Relaxed structures from a DFT study of Cl on O's site in amorphous In-Ga oxide (In:Ga = 1:5)

They can include metastable forms and reference structures, such as a clean host or a free molecule. Learned potentials proposed many of the starting structures, and made any amorphous part.

A periodic cell (ClGa60In12O107, charge +1), relaxed in r2SCAN:
180
Lattice="12.9709 0 0 0 12.9709 0 0 0 12.9709" pbc="T T T"
O 8.399 0.308 0.039
O 5.87 10.969 0.047
O 7.604 8.28 0.116
O 5.745 1.718 0.209
Ga 6.535 12.84 0.192
O 12.895 6.235 0.282
O 2.408 7.691 0.288
Ga 11.896 7.77 0.317
O 9.25 10.737 0.275
O 6.327 5.339 0.39
Ga 4.795 6.396 0.424
O 12.814 9.378 0.354
Ga 3.924 1.16 0.452
Ga 9.143 1.964 0.54
O 2.856 12.687 0.549
O 10.324 5.327 0.644
O 0.012 11.878 0.598
Ga 1.168 0.312 0.717
O 8.057 3.366 0.989
In 6.05 3.395 1.422
O 12.309 3.601 1.505
Ga 5.048 10.921 1.698
Ga 11.941 5.445 1.829
Ga 0.066 10.475 1.941
O 5.588 12.685 1.884
Cl 3.979 4.66 2.05
O 0.684 1.438 2.146
In 8.94 4.851 2.14
O 5.067 7.369 2.091
O 11.331 7.424 2.086
Ga 9.651 10.744 2.069
O 3.624 1.836 2.186
O 9.992 1.869 2.188
In 7.079 8.305 2.178
In 2.738 8.219 2.258
O 3.517 10.17 2.458
Ga 11.846 2.138 2.575
O 8.341 6.744 2.722
O 11.361 10.677 2.739
O 8.964 9.232 2.817
O 6.318 10.153 2.83
O 0.892 9.016 2.873
O 0.445 5.982 2.98
O 8.751 12.094 3.006
Ga 2.116 2.214 3.09
O 1.041 11.668 3.115
O 6.261 2.443 3.253
O 11.506 0.408 3.394
O 10.683 5.141 3.371
Ga 12.773 7.647 3.536
Ga 9.85 7.672 3.482
In 5.019 0.845 3.56
Ga 9.684 0.607 3.7
Ga 4.83 6.543 3.797
O 3.022 6.896 3.818
Ga 2.618 11.046 3.844
Ga 7.321 11.255 3.913
O 7.778 4.553 3.958
O 1.933 3.756 4.112
Ga 0.136 12.941 4.094
O 12.059 2.788 4.349
Ga 1.615 5.673 4.448
O 3.598 12.476 4.4
O 11.338 8.306 4.464
O 1.368 1.26 4.618
O 6.304 7.508 4.575
Ga 7.28 2.971 4.664
O 8.756 1.807 4.777
In 11.339 10.306 4.811
O 6.425 12.668 4.76
Ga 11.223 4.338 4.895
Ga 7.599 6.142 4.878
O 3.897 2.086 5.019
O 5.029 5.196 5.048
O 9.172 7.075 5.216
O 0.716 7.178 5.221
Ga 0.68 2.979 5.4
O 7.811 10.293 5.388
Ga 3.82 3.835 5.517
O 2.193 10.291 5.497
O 12.421 11.947 5.533
O 12.897 4.76 5.685
O 9.647 12.561 5.7
Ga 2.962 0.645 5.782
O 2.562 5.192 6.112
Ga 8.176 0.925 6.346
O 6.73 2.281 6.327
Ga 1.435 8.367 6.376
In 6.666 8.839 6.361
Ga 5.789 12.157 6.44
O 10.279 4.266 6.509
O 10.307 9.947 6.55
O 5.205 10.404 6.522
O 7.753 5.526 6.648
O 3.267 8.201 6.641
O 12.902 9.504 6.587
O 1.692 12.82 6.8
Ga 9.555 6.128 6.87
Ga 3.5 10.013 6.899
Ga 8.776 11.024 6.895
Ga 0.842 11.182 6.874
Ga 11.118 12.738 6.879
O 1.565 2.613 6.989
In 4.2 6.339 6.964
O 11.296 6.853 7.047
O 4.342 0.126 7.06
O 11.715 1.545 7.068
Ga 12.903 5.961 7.111
Ga 11.378 8.661 7.337
O 7.391 12.477 7.324
O 4.396 3.842 7.353
Ga 10.463 2.784 7.627
O 5.848 7.408 7.612
O 9.011 1.605 7.872
Ga 5.876 2.889 7.891
O 0.905 7.358 7.918
O 7.83 9.771 7.958
In 0.615 1.051 8.137
O 2.147 10.389 8.095
O 12.531 12.045 8.061
In 2.32 4.125 8.248
O 9.909 11.988 8.264
O 0.162 4.771 8.524
In 7.148 6.127 8.612
O 9.119 6.811 8.613
O 7.064 3.988 8.846
O 3.27 5.923 8.798
Ga 3.973 0.258 8.888
O 5.192 1.655 9.157
O 11.158 8.909 9.156
Ga 8.833 0.3 9.35
O 2.299 0.745 9.444
O 10.301 3.206 9.437
Ga 2.018 7.107 9.383
In 11.493 10.986 9.475
O 4.072 11.545 9.624
Ga 7.705 10.132 9.709
Ga 8.456 3.246 9.833
O 12.894 1.769 9.934
Ga 2.421 10.523 9.989
Ga 10.114 7.585 10.064
O 2.272 3.553 10.221
Ga 12.617 5.251 10.224
O 2.711 8.584 10.177
O 7.718 1.635 10.322
O 8.296 11.734 10.418
O 6.105 9.736 10.543
O 0.621 10.819 10.504
O 10.272 0.478 10.604
O 10.92 5.942 10.564
O 6.604 6.542 10.625
Ga 11.269 2.089 10.727
O 8.603 8.764 10.654
Ga 1.711 1.84 10.819
O 1.034 6.361 10.779
Ga 5.883 1.774 10.925
O 8.5 4.495 11.213
O 5.475 3.628 11.25
Ga 5.007 11.155 11.279
O 5.672 12.94 11.448
O 12.194 3.923 11.46
Ga 6.557 8.191 11.515
O 11.028 11.059 11.458
Ga 3.502 3.914 11.598
Ga 6.744 4.963 11.598
O 3.315 10.436 11.788
O 3.38 2.043 11.897
Ga 10.31 4.636 11.927
Ga 3.334 8.615 11.917
Ga 9.495 12.144 11.854
O 3.652 5.707 12.074
O 10.602 8.088 12.052
Ga 12.746 10.77 12.111
O 10.268 2.655 12.24
O 0.665 1.589 12.404
Ga 1.68 6.045 12.548
O 4.976 8.021 12.463
Ga 9.138 9.065 12.457
Ga 0.263 3.341 12.924
O 1.837 4.222 12.89

A periodic cell (ClGa60In12O107, charge +1), relaxed in HSE06:
180
Lattice="12.9709 0 0 0 12.9709 0 0 0 12.9709" pbc="T T T"
O 8.388 0.316 0.035
O 7.602 8.293 0.102
O 5.85 11.002 0.053
Ga 6.52 12.866 0.208
O 5.723 1.721 0.253
O 12.895 6.249 0.29
O 2.422 7.687 0.292
Ga 11.883 7.772 0.321
O 9.265 10.74 0.265
O 6.328 5.308 0.366
Ga 4.807 6.375 0.427
O 12.78 9.388 0.362
Ga 3.906 1.192 0.459
Ga 9.153 1.962 0.539
O 10.321 5.323 0.644
O 0.029 11.874 0.6
O 2.854 12.712 0.555
Ga 1.164 0.321 0.714
O 8.076 3.349 1.048
In 6.068 3.389 1.436
O 12.303 3.599 1.504
Ga 5.059 10.927 1.713
Ga 11.944 5.442 1.829
Ga 0.052 10.485 1.946
O 5.618 12.675 1.92
Cl 4 4.65 2.035
O 0.683 1.448 2.141
In 8.949 4.864 2.147
O 5.104 7.348 2.086
O 11.328 7.415 2.089
Ga 9.648 10.74 2.061
O 3.61 1.836 2.203
O 10.028 1.81 2.161
In 7.093 8.299 2.158
In 2.736 8.232 2.252
O 3.529 10.169 2.475
Ga 11.859 2.137 2.589
O 8.338 6.743 2.727
O 11.351 10.701 2.746
O 0.893 9.019 2.845
O 8.974 9.217 2.788
O 6.335 10.136 2.816
O 0.438 5.984 2.987
O 8.754 12.074 3.017
Ga 2.104 2.213 3.1
O 1.027 11.665 3.137
O 6.233 2.458 3.274
O 10.688 5.122 3.361
O 11.515 0.429 3.452
Ga 9.862 7.675 3.473
Ga 12.782 7.656 3.53
In 5.01 0.849 3.562
Ga 9.687 0.596 3.679
Ga 4.844 6.552 3.797
O 3.036 6.898 3.783
Ga 2.612 11.05 3.846
Ga 7.311 11.248 3.915
O 7.792 4.547 3.966
O 1.943 3.762 4.115
Ga 0.138 12.934 4.133
O 12.078 2.811 4.353
Ga 1.625 5.689 4.442
O 11.35 8.334 4.442
O 3.582 12.486 4.389
O 1.362 1.27 4.622
O 6.314 7.499 4.596
Ga 7.287 2.964 4.659
O 8.74 1.773 4.756
In 11.326 10.318 4.811
O 6.398 12.647 4.754
Ga 11.237 4.353 4.894
Ga 7.621 6.145 4.871
O 3.894 2.084 5.042
O 5.012 5.205 5.044
O 9.213 7.043 5.193
O 0.737 7.204 5.194
Ga 0.691 3.002 5.4
O 7.797 10.282 5.387
Ga 3.816 3.841 5.511
O 2.194 10.3 5.501
O 12.415 11.928 5.553
O 12.902 4.783 5.689
O 9.644 12.543 5.72
Ga 2.96 0.637 5.781
O 2.563 5.199 6.104
Ga 8.181 0.912 6.341
O 6.749 2.286 6.328
Ga 1.428 8.362 6.384
In 6.648 8.843 6.369
Ga 5.786 12.146 6.438
O 10.297 4.265 6.509
O 10.305 9.938 6.542
O 5.198 10.396 6.53
O 7.775 5.547 6.646
O 3.258 8.201 6.641
O 12.914 9.504 6.619
O 1.67 12.835 6.791
Ga 9.569 6.13 6.866
Ga 3.492 10.011 6.892
Ga 8.774 11.018 6.888
Ga 0.845 11.184 6.894
Ga 11.114 12.727 6.894
O 1.539 2.634 7.002
In 4.189 6.342 6.962
O 11.304 6.862 7.049
O 4.325 0.09 7.059
O 11.71 1.53 7.079
Ga 12.894 5.95 7.134
O 4.393 3.846 7.347
Ga 11.381 8.668 7.338
O 7.388 12.471 7.309
Ga 10.464 2.776 7.618
O 5.849 7.388 7.596
O 9.024 1.589 7.858
Ga 5.877 2.899 7.876
O 0.909 7.343 7.916
O 7.817 9.777 7.955
In 0.607 1.059 8.137
O 2.163 10.405 8.103
O 12.534 12.043 8.077
In 2.322 4.125 8.248
O 9.917 11.972 8.274
O 0.164 4.777 8.545
In 7.161 6.133 8.599
O 9.126 6.81 8.611
O 7.067 3.997 8.832
O 3.257 5.922 8.784
Ga 3.958 0.257 8.88
O 5.189 1.649 9.124
O 11.16 8.911 9.155
Ga 8.846 0.296 9.341
O 2.293 0.767 9.433
O 10.292 3.199 9.424
Ga 2.011 7.1 9.387
In 11.506 10.975 9.479
Ga 7.703 10.136 9.707
O 4.058 11.565 9.654
Ga 8.454 3.248 9.823
O 12.886 1.769 9.934
Ga 2.423 10.512 10.002
Ga 10.114 7.588 10.062
O 2.28 3.551 10.211
Ga 12.611 5.254 10.239
O 2.707 8.572 10.181
O 7.716 1.635 10.285
O 8.296 11.737 10.409
O 0.625 10.803 10.519
O 10.256 0.493 10.61
O 10.914 5.943 10.571
O 6.617 6.537 10.611
O 8.607 8.77 10.645
O 6.113 9.745 10.558
Ga 11.26 2.094 10.721
Ga 1.702 1.849 10.815
O 1.032 6.359 10.785
Ga 5.891 1.765 10.876
O 5.475 3.603 11.231
O 8.49 4.477 11.214
Ga 5.005 11.168 11.29
O 11.036 11.09 11.448
O 12.184 3.924 11.464
Ga 6.556 8.184 11.505
O 5.67 12.965 11.458
Ga 3.497 3.912 11.593
Ga 6.732 4.95 11.572
O 3.326 10.415 11.787
Ga 9.484 12.152 11.846
O 3.356 2.058 11.908
Ga 10.3 4.636 11.93
Ga 3.346 8.599 11.913
O 3.653 5.691 12.085
O 10.594 8.092 12.054
Ga 12.739 10.772 12.117
O 10.259 2.662 12.232
O 0.659 1.594 12.401
O 4.98 7.991 12.449
Ga 9.134 9.073 12.445
Ga 1.676 6.046 12.554
Ga 0.254 3.342 12.925
O 1.82 4.228 12.881

A periodic cell (ClGa60In12O107, charge -1), relaxed in r2SCAN:
180
Lattice="12.9709 0 0 0 12.9709 0 0 0 12.9709" pbc="T T T"
O 8.377 0.276 0.037
O 5.846 10.994 0.079
O 12.926 6.217 0.166
Ga 11.973 7.779 0.222
O 7.642 8.255 0.155
O 5.692 1.685 0.313
O 2.352 7.711 0.294
O 12.784 9.422 0.334
O 9.219 10.698 0.311
Ga 6.5 12.842 0.264
Ga 3.863 1.2 0.428
O 6.35 5.293 0.416
Ga 9.143 1.921 0.498
O 10.358 5.329 0.513
Ga 4.831 6.394 0.542
O 2.837 12.703 0.523
O 12.951 11.927 0.621
Ga 1.16 0.339 0.763
O 8.01 3.28 0.943
O 12.345 3.587 1.446
In 6.002 3.412 1.459
Ga 12.012 5.436 1.712
Ga 5.099 10.853 1.761
Ga 0.092 10.523 1.938
Cl 3.898 4.668 2.042
In 9.01 4.744 1.999
O 11.463 7.444 2
O 5.73 12.602 2.025
O 10.004 1.863 2.144
Ga 9.657 10.701 2.091
O 0.654 1.47 2.155
O 3.561 1.812 2.18
O 5.433 7.217 2.183
In 7.29 8.242 2.279
In 2.841 8.036 2.495
O 3.562 10.19 2.508
Ga 11.84 2.24 2.65
O 8.602 6.653 2.643
O 11.378 10.751 2.748
O 0.951 9.14 2.825
O 6.442 10.102 2.816
O 0.466 6.001 2.939
O 9.162 9.163 2.951
O 8.755 12.068 3.011
O 10.785 4.989 3.103
O 1.072 11.718 3.126
Ga 2.089 2.205 3.153
O 6.169 2.455 3.286
Ga 10.097 7.497 3.364
Ga 12.944 7.726 3.437
O 11.499 0.505 3.486
In 4.949 0.827 3.549
Ga 9.672 0.616 3.625
O 7.922 4.42 3.893
Ga 2.615 10.988 3.884
Ga 7.269 11.316 3.922
O 1.595 3.728 4.037
Ga 5.1 6.883 3.996
Ga 0.088 12.874 4.139
O 11.832 2.935 4.438
O 3.536 12.496 4.439
Ga 1.357 5.535 4.534
O 6.916 7.502 4.491
O 11.478 8.205 4.453
O 1.238 1.264 4.638
Ga 7.278 2.914 4.635
O 8.716 1.717 4.75
Ga 7.926 6.004 4.808
In 11.207 10.207 4.767
O 6.384 12.715 4.816
O 3.722 2.185 4.887
Ga 11.021 4.635 4.879
O 1.165 7.368 4.95
O 5.148 5.263 4.959
O 9.786 6.292 5.073
O 4.5 8.063 5.266
Ga 0.472 2.942 5.384
O 7.644 10.327 5.413
Ga 3.976 3.923 5.46
O 12.33 11.83 5.524
O 2.15 10.272 5.572
O 12.799 4.974 5.665
O 9.564 12.457 5.727
Ga 2.882 0.708 5.766
O 2.629 5.198 5.944
In 6.388 8.816 6.226
Ga 8.136 0.841 6.32
O 6.733 2.27 6.312
Ga 1.314 8.309 6.469
O 10.165 9.772 6.478
Ga 5.714 12.19 6.488
O 7.799 5.674 6.64
O 10.35 4.236 6.661
O 12.848 9.473 6.697
O 5.091 10.491 6.704
O 1.583 12.858 6.729
In 4.095 6.616 6.804
Ga 8.678 10.929 6.9
Ga 0.785 11.187 6.88
Ga 11.047 12.665 6.867
O 4.286 0.261 7.038
O 11.673 1.466 7.033
O 1.407 2.673 6.96
Ga 3.391 10.058 7.03
Ga 9.578 5.991 7.062
O 11.219 6.864 7.24
O 4.357 3.704 7.291
Ga 12.696 5.799 7.326
O 2.924 8.318 7.389
Ga 11.315 8.675 7.416
O 7.32 12.482 7.394
Ga 10.45 2.694 7.64
O 5.787 7.443 7.697
O 8.99 1.535 7.842
Ga 5.864 2.856 7.875
O 0.755 7.197 7.925
O 7.727 9.707 7.951
In 0.565 1.051 8.119
O 12.462 12.04 8.058
In 2.359 4.115 8.169
O 2.087 10.676 8.193
O 9.85 11.886 8.254
O 0.108 4.577 8.598
In 7.052 6.166 8.629
O 3.276 5.915 8.652
O 7.059 3.994 8.781
O 9.066 6.707 8.754
Ga 3.951 0.27 8.877
O 5.195 1.641 9.159
O 11.098 8.95 9.214
Ga 8.757 0.234 9.308
Ga 2.108 7.193 9.252
O 2.275 0.768 9.394
O 10.268 3.144 9.441
In 11.451 11.032 9.522
Ga 7.642 10.072 9.696
O 4.091 11.592 9.666
Ga 8.42 3.234 9.806
O 12.866 1.699 9.947
Ga 2.395 10.573 10.048
Ga 10.109 7.564 10.105
O 2.317 3.545 10.156
O 2.659 8.632 10.226
O 7.705 1.615 10.296
Ga 12.72 5.24 10.285
O 8.235 11.692 10.412
O 10.999 5.931 10.523
O 0.58 10.899 10.54
O 10.231 0.412 10.551
O 6.074 9.711 10.609
Ga 11.234 2.021 10.704
O 1.157 6.349 10.696
O 6.579 6.54 10.689
O 8.588 8.758 10.663
Ga 1.721 1.849 10.784
Ga 5.877 1.753 10.915
O 8.504 4.476 11.184
O 5.512 3.595 11.252
Ga 5.004 11.168 11.312
O 12.21 3.88 11.441
O 10.975 11.054 11.503
O 5.686 12.955 11.491
Ga 3.514 3.933 11.572
Ga 6.754 4.949 11.625
Ga 6.515 8.179 11.608
O 3.407 2.049 11.838
Ga 10.346 4.609 11.829
O 3.303 10.469 11.809
Ga 9.425 12.111 11.845
O 10.609 8.072 12.023
Ga 3.29 8.643 11.992
O 3.744 5.702 12.098
Ga 12.712 10.826 12.134
O 10.267 2.609 12.206
O 0.72 1.58 12.387
Ga 9.141 9.049 12.445
Ga 1.767 6.09 12.501
O 4.945 8.042 12.578
O 1.855 4.237 12.786
Ga 0.303 3.32 12.89

A periodic cell (ClGa60In12O107, charge -1), relaxed in HSE06:
180
Lattice="12.9709 0 0 0 12.9709 0 0 0 12.9709" pbc="T T T"
O 8.368 0.286 0.032
O 7.634 8.267 0.148
O 5.826 11.029 0.083
O 12.914 6.222 0.182
Ga 11.948 7.77 0.239
O 2.326 7.724 0.256
O 9.239 10.704 0.298
Ga 6.486 12.867 0.272
Ga 3.85 1.221 0.442
O 5.672 1.69 0.353
O 6.344 5.266 0.394
O 12.725 9.426 0.354
Ga 9.146 1.925 0.493
O 10.35 5.323 0.519
Ga 4.835 6.373 0.548
O 2.825 12.728 0.522
O 12.964 11.915 0.623
Ga 1.147 0.346 0.759
O 8.023 3.27 0.993
O 12.359 3.58 1.448
In 6.014 3.408 1.47
Ga 12.005 5.423 1.724
Ga 5.1 10.865 1.769
Cl 3.908 4.647 2.019
In 9.012 4.753 2.009
O 11.448 7.417 2.015
Ga 0.071 10.523 1.95
O 5.739 12.604 2.041
O 10.033 1.815 2.116
Ga 9.65 10.704 2.083
O 0.645 1.457 2.169
O 3.546 1.805 2.201
O 5.467 7.171 2.19
In 7.286 8.23 2.269
In 2.829 8.034 2.476
O 3.565 10.205 2.514
Ga 11.842 2.246 2.662
O 8.604 6.649 2.663
O 0.934 9.132 2.809
O 6.448 10.094 2.799
O 11.359 10.765 2.763
O 9.146 9.155 2.902
O 0.439 5.997 2.964
O 8.754 12.054 3.021
O 10.784 4.907 3.093
Ga 2.075 2.199 3.16
O 1.048 11.705 3.15
O 6.153 2.464 3.3
Ga 10.091 7.53 3.363
Ga 12.936 7.727 3.447
O 11.494 0.52 3.528
In 4.946 0.83 3.55
Ga 9.67 0.61 3.597
O 7.944 4.409 3.91
Ga 2.61 10.997 3.879
Ga 7.261 11.302 3.921
O 1.62 3.73 4.046
Ga 5.135 6.849 3.998
Ga 0.087 12.885 4.154
O 11.469 8.252 4.436
O 3.526 12.505 4.426
O 11.861 2.935 4.451
Ga 1.363 5.543 4.535
O 6.935 7.49 4.499
O 1.243 1.269 4.648
Ga 7.282 2.906 4.632
O 8.698 1.681 4.73
Ga 7.963 6.004 4.8
In 11.221 10.24 4.784
O 6.363 12.691 4.807
O 3.731 2.176 4.915
Ga 11.04 4.631 4.876
O 5.159 5.229 4.931
O 1.142 7.371 4.962
O 9.826 6.287 5.052
O 4.516 8.027 5.253
Ga 0.496 2.954 5.389
O 7.638 10.312 5.411
Ga 3.975 3.922 5.457
O 12.336 11.842 5.544
O 2.151 10.29 5.574
O 12.811 4.979 5.669
Ga 2.892 0.695 5.766
O 9.567 12.437 5.756
O 2.645 5.213 5.929
In 6.384 8.802 6.214
Ga 8.146 0.829 6.318
O 6.752 2.272 6.315
Ga 1.313 8.326 6.467
O 10.175 9.779 6.477
Ga 5.721 12.17 6.483
O 7.836 5.695 6.633
O 10.362 4.233 6.657
O 12.855 9.488 6.71
O 5.093 10.473 6.694
O 1.583 12.877 6.741
In 4.084 6.626 6.802
Ga 8.679 10.926 6.897
Ga 0.794 11.202 6.893
Ga 11.047 12.662 6.891
O 4.282 0.219 7.038
O 1.392 2.695 6.982
Ga 3.391 10.065 7.022
O 11.673 1.457 7.059
Ga 9.604 5.987 7.058
O 11.23 6.872 7.229
O 4.357 3.711 7.289
Ga 12.712 5.814 7.32
O 2.927 8.328 7.363
Ga 11.32 8.68 7.411
O 7.324 12.473 7.375
Ga 10.451 2.693 7.634
O 5.798 7.416 7.67
O 9.005 1.522 7.83
Ga 5.868 2.866 7.861
O 0.756 7.217 7.923
O 7.725 9.717 7.954
In 0.565 1.062 8.127
O 12.472 12.04 8.075
In 2.369 4.113 8.176
O 2.101 10.683 8.194
O 9.866 11.88 8.274
O 0.114 4.608 8.602
O 3.252 5.922 8.632
In 7.076 6.175 8.614
O 7.063 4.006 8.768
O 9.082 6.705 8.751
Ga 3.939 0.267 8.87
O 5.19 1.638 9.128
O 11.105 8.945 9.209
Ga 8.778 0.236 9.307
Ga 2.09 7.186 9.257
O 2.274 0.784 9.397
O 10.259 3.143 9.43
In 11.472 11.009 9.519
Ga 7.645 10.08 9.697
O 4.086 11.604 9.681
Ga 8.418 3.242 9.798
O 12.863 1.706 9.951
Ga 10.108 7.57 10.107
Ga 2.399 10.559 10.051
O 2.327 3.542 10.15
O 2.673 8.621 10.211
O 7.701 1.621 10.259
Ga 12.702 5.246 10.285
O 8.236 11.701 10.408
O 10.986 5.935 10.536
O 10.214 0.439 10.568
O 6.087 9.721 10.626
O 0.584 10.86 10.555
Ga 11.229 2.035 10.701
O 1.139 6.352 10.696
O 6.589 6.54 10.674
O 8.596 8.767 10.658
Ga 1.718 1.857 10.789
Ga 5.885 1.75 10.867
O 5.51 3.576 11.233
O 8.49 4.466 11.185
Ga 5.002 11.182 11.318
O 12.198 3.886 11.438
O 5.677 0.013 11.498
O 10.987 11.09 11.486
Ga 3.504 3.936 11.576
Ga 6.736 4.943 11.602
Ga 6.507 8.173 11.604
Ga 10.331 4.613 11.834
O 3.313 10.452 11.798
Ga 9.42 12.122 11.838
O 3.381 2.07 11.863
O 10.595 8.073 12.032
Ga 3.299 8.629 11.977
O 3.743 5.693 12.105
Ga 12.704 10.817 12.142
O 10.257 2.625 12.2
O 0.71 1.59 12.389
Ga 9.132 9.056 12.44
Ga 1.75 6.099 12.498
O 4.944 8.018 12.576
O 1.836 4.253 12.77
Ga 0.293 3.33 12.882

A periodic cell (Ga60In12O108), relaxed in r2SCAN:
180
Lattice="12.9709 0 0 0 12.9709 0 0 0 12.9709" pbc="T T T"
O 8.388 0.312 0.035
O 7.571 8.317 0.138
O 5.865 11.002 0.076
O 5.756 1.791 0.234
Ga 6.522 12.89 0.215
O 6.472 5.405 0.324
O 12.877 6.215 0.272
O 2.335 7.711 0.299
Ga 11.891 7.76 0.307
O 9.248 10.732 0.259
O 12.774 9.382 0.361
Ga 3.953 1.231 0.475
Ga 9.105 1.983 0.531
O 10.301 5.338 0.617
Ga 4.848 6.275 0.59
O 0.068 11.865 0.6
Ga 1.191 0.319 0.717
O 2.903 12.752 0.668
O 8 3.335 1.044
In 5.961 3.496 1.528
O 12.254 3.595 1.48
Ga 5.042 10.958 1.722
Ga 11.908 5.441 1.821
O 5.582 12.726 1.902
Ga 0.078 10.464 1.95
Ga 9.64 10.739 2.049
O 0.707 1.49 2.105
O 10.011 1.833 2.15
In 8.887 4.876 2.088
O 4.657 5.003 2.119
O 11.325 7.431 2.077
O 5.001 7.545 2.082
O 3.696 2.056 2.161
In 7.034 8.317 2.237
In 2.825 8.215 2.266
O 3.507 10.211 2.456
Ga 11.856 2.137 2.567
O 8.352 6.767 2.69
O 11.355 10.696 2.718
O 8.96 9.252 2.849
O 0.932 9.009 2.853
O 6.319 10.202 2.852
Ga 2.134 2.264 3.044
O 0.386 5.958 2.994
O 8.761 12.101 3
O 1.022 11.68 3.132
O 6.305 2.424 3.29
O 10.645 5.131 3.345
O 11.522 0.425 3.417
Ga 9.859 7.669 3.464
Ga 12.792 7.659 3.523
In 5.024 0.88 3.574
Ga 4.818 6.234 3.558
Ga 9.687 0.63 3.654
O 3.035 6.771 3.739
Ga 2.609 11.062 3.839
Ga 7.335 11.282 3.928
O 7.791 4.556 3.956
O 1.965 3.774 4.101
Ga 0.135 12.938 4.143
O 12.074 2.812 4.327
Ga 1.627 5.677 4.416
O 11.351 8.327 4.446
O 3.598 12.498 4.373
O 6.29 7.441 4.492
O 1.376 1.282 4.579
Ga 7.313 2.978 4.684
O 8.79 1.796 4.787
In 11.244 10.327 4.787
O 6.444 12.688 4.79
Ga 11.22 4.354 4.868
Ga 7.597 6.146 4.861
O 3.9 2.069 5.038
O 5.011 5.161 5.088
O 9.188 7.066 5.199
O 0.743 7.19 5.191
Ga 0.692 2.996 5.378
O 7.813 10.287 5.386
Ga 3.801 3.816 5.533
O 2.187 10.323 5.497
O 12.388 11.914 5.54
O 12.888 4.761 5.683
O 9.629 12.506 5.715
Ga 2.952 0.637 5.772
O 2.535 5.179 6.128
Ga 8.168 0.884 6.33
O 6.748 2.265 6.334
In 6.646 8.808 6.279
Ga 1.419 8.341 6.4
O 10.277 4.254 6.488
O 5.199 10.389 6.485
Ga 5.785 12.141 6.452
O 7.763 5.525 6.633
O 3.246 8.214 6.643
O 12.917 9.488 6.632
O 10.292 9.911 6.558
O 1.639 12.833 6.748
Ga 9.563 6.12 6.855
In 4.194 6.351 6.877
Ga 3.491 10.024 6.882
Ga 8.76 10.99 6.922
Ga 0.836 11.171 6.878
Ga 11.099 12.714 6.891
O 11.7 1.522 7.047
O 1.554 2.618 6.979
O 11.312 6.836 7.034
O 4.308 0.071 7.065
Ga 12.905 5.92 7.135
Ga 11.385 8.642 7.334
O 4.368 3.774 7.367
O 7.38 12.46 7.35
Ga 10.449 2.766 7.599
O 5.841 7.405 7.556
O 9.015 1.57 7.854
Ga 5.877 2.871 7.89
O 0.914 7.315 7.935
O 7.785 9.747 7.956
In 0.6 1.058 8.119
O 2.168 10.422 8.105
O 12.529 12.039 8.069
In 2.345 4.119 8.254
O 9.905 11.955 8.278
O 0.172 4.739 8.545
In 7.143 6.141 8.579
O 9.131 6.8 8.6
O 7.064 3.988 8.819
O 3.313 5.925 8.764
Ga 3.972 0.248 8.899
O 5.204 1.627 9.153
O 11.173 8.89 9.156
Ga 8.813 0.283 9.342
O 2.294 0.766 9.417
O 10.295 3.195 9.408
Ga 2.054 7.079 9.392
In 11.501 10.964 9.479
Ga 7.681 10.102 9.714
O 4.071 11.551 9.668
Ga 8.452 3.244 9.812
O 12.88 1.76 9.923
Ga 2.435 10.496 10.007
Ga 10.114 7.577 10.062
O 2.263 3.569 10.241
Ga 12.649 5.24 10.248
O 2.718 8.567 10.189
O 7.71 1.636 10.306
O 8.275 11.72 10.413
O 0.63 10.798 10.511
O 10.249 0.479 10.597
O 10.947 5.939 10.558
O 6.609 6.558 10.574
O 8.621 8.761 10.642
O 6.097 9.724 10.588
Ga 11.25 2.088 10.714
Ga 1.701 1.845 10.804
O 1.092 6.315 10.802
Ga 5.879 1.788 10.93
O 5.463 3.642 11.202
O 8.505 4.503 11.173
Ga 5.007 11.156 11.32
O 12.191 3.899 11.458
O 11.04 11.085 11.459
O 5.654 12.966 11.48
Ga 3.509 3.899 11.621
Ga 6.741 4.979 11.553
Ga 6.504 8.155 11.557
O 3.319 10.409 11.815
Ga 9.477 12.141 11.845
O 3.381 2.027 11.882
Ga 10.302 4.638 11.907
Ga 3.332 8.576 11.949
O 10.587 8.079 12.052
Ga 12.75 10.767 12.116
O 10.233 2.663 12.22
O 3.665 5.634 12.225
O 0.665 1.567 12.385
O 4.938 7.909 12.465
Ga 9.111 9.047 12.454
Ga 1.7 6.019 12.611
Ga 0.25 3.317 12.932
O 1.825 4.186 12.963
